Relaxed crystal structures

NbV3S8 (Cm), relaxed in r2SCAN:
{"group": "Cm", "cell": {"a": 11.639, "b": 6.673, "c": 6.01, "beta": 90.1}, "sites": [["Nb", "2a", 0, 0, 0], ["V", "2a", 0.4615, 0, 0.9824], ["V", "4b", 0.243, 0.2624, 0.9883], ["S", "2a", 0.1536, 0, 0.7489], ["S", "2a", 0.3131, 0, 0.2289], ["S", "2a", 0.6439, 0, 0.772], ["S", "2a", 0.8131, 0, 0.2339], ["S", "4b", 0.0657, 0.2616, 0.2251], ["S", "4b", 0.395, 0.2497, 0.7449]]}

NbMnP (Pnma), relaxed in PBEsol:
{"group": "Pnma", "cell": {"a": 6.089, "b": 3.57, "c": 7.037}, "sites": [["Nb", "4c", 0.0263, 0.25, 0.6755], ["Mn", "4c", 0.1419, 0.25, 0.0584], ["P", "4c", 0.2744, 0.25, 0.3742]]}

Nb3Mn6GaGe2 (Immm), relaxed in r2SCAN:
{"group": "Immm", "cell": {"a": 4.38, "b": 13.136, "c": 6.178}, "sites": [["Ga", "2a", 0, 0, 0], ["Ge", "4g", 0, 0.3333, 0], ["Nb", "2c", 0.5, 0.5, 0], ["Nb", "4h", 0, 0.3331, 0.5], ["Mn", "4j", 0.5, 0, 0.2498], ["Mn", "8l", 0, 0.1665, 0.2498]]}

NbFe6Ga5 (Cmmm), relaxed in BEEF-vdW:
{"group": "Cmmm", "cell": {"a": 4.211, "b": 12.529, "c": 5.858}, "sites": [["Nb", "2a", 0, 0, 0], ["Fe", "4l", 0, 0.5, 0.2585], ["Fe", "8n", 0, 0.1709, 0.2518], ["Ga", "2d", 0, 0, 0.5], ["Ga", "4i", 0, 0.3398, 0], ["Ga", "4j", 0, 0.3364, 0.5]]}

NbFe6Ga3Al2 (P2/m), relaxed in r2SCAN:
{"group": "P2/m", "cell": {"a": 4.355, "b": 5.572, "c": 6.632, "beta": 101.11}, "sites": [["Nb", "1a", 0, 0, 0], ["Fe", "2j", 0.5, 0.2692, 0], ["Fe", "4o", 0.1245, 0.2548, 0.3475], ["Ga", "1b", 0, 0.5, 0], ["Ga", "2m", 0.3889, 0, 0.686], ["Al", "2n", 0.3737, 0.5, 0.6689]]}

Sc3NbFe6Al2 (P3m1), relaxed in r2SCAN:
{"group": "P3m1", "cell": {"a": 5.019, "c": 8.162}, "sites": [["Nb", "1b", "1/3", "2/3", 0.063], ["Sc", "1b", "1/3", "2/3", 0.4363], ["Sc", "1c", "2/3", "1/3", 0.5668], ["Sc", "1c", "2/3", "1/3", 0.9429], ["Al", "1a", 0, 0, 0.0044], ["Al", "1a", 0, 0, 0.5053], ["Fe", "3d", 0.829, 0.171, 0.2501], ["Fe", "3d", 0.1726, 0.8274, 0.7585]]}

Sc3NbFe6Al2 (Cm), relaxed in PBEsol:
{"group": "Cm", "cell": {"a": 8.543, "b": 4.868, "c": 7.97, "beta": 89.65}, "sites": [["Nb", "2a", 0.3333, 0, 0.063], ["Sc", "2a", 0.3289, 0, 0.4382], ["Sc", "2a", 0.6526, 0, 0.5604], ["Sc", "2a", 0.6615, 0, 0.9407], ["Fe", "2a", -0.0082, 0, 0.0007], ["Fe", "2a", -0.0078, 0, 0.5021], ["Al", "2a", 0.8211, 0, 0.2497], ["Al", "2a", 0.1654, 0, 0.7542], ["Fe", "4b", 0.0733, 0.251, 0.2461], ["Fe", "4b", 0.9132, 0.2518, 0.7561]]}

NbFe6Al5 (P2/m), relaxed in r2SCAN:
{"group": "P2/m", "cell": {"a": 4.196, "b": 5.892, "c": 6.405, "beta": 103.83}, "sites": [["Nb", "1a", 0, 0, 0], ["Fe", "2j", 0.5, 0.251, 0], ["Fe", "4o", 0.1406, 0.2547, 0.355], ["Al", "1b", 0, 0.5, 0], ["Al", "2m", 0.3706, 0, 0.6778], ["Al", "2n", 0.3736, 0.5, 0.686]]}

NbFe4Ru2Al5 (P2/m), relaxed in r2SCAN:
{"group": "P2/m", "cell": {"a": 4.185, "b": 6.123, "c": 6.428, "beta": 105.22}, "sites": [["Nb", "1a", 0, 0, 0], ["Ru", "2j", 0.5, 0.2542, 0], ["Fe", "4o", 0.139, 0.2508, 0.3521], ["Al", "1b", 0, 0.5, 0], ["Al", "2m", 0.36, 0, 0.6682], ["Al", "2n", 0.3654, 0.5, 0.6712]]}

Sc3NbFe4Co2Be2 (Cm), relaxed in BEEF-vdW:
{"group": "Cm", "cell": {"a": 8.448, "b": 4.883, "c": 7.792, "beta": 89.68}, "sites": [["Nb", "2a", 0.3333, 0, 0.061], ["Sc", "2a", 0.3311, 0, 0.4375], ["Sc", "2a", 0.6642, 0, 0.5569], ["Sc", "2a", 0.6653, 0, 0.936], ["Be", "2a", -0.0023, 0, -0.0021], ["Be", "2a", -0.0022, 0, 0.4943], ["Co", "2a", 0.8315, 0, 0.2424], ["Co", "2a", 0.1636, 0, 0.7509], ["Fe", "4b", 0.0805, 0.2486, 0.2422], ["Fe", "4b", 0.9152, 0.2496, 0.7518]]}
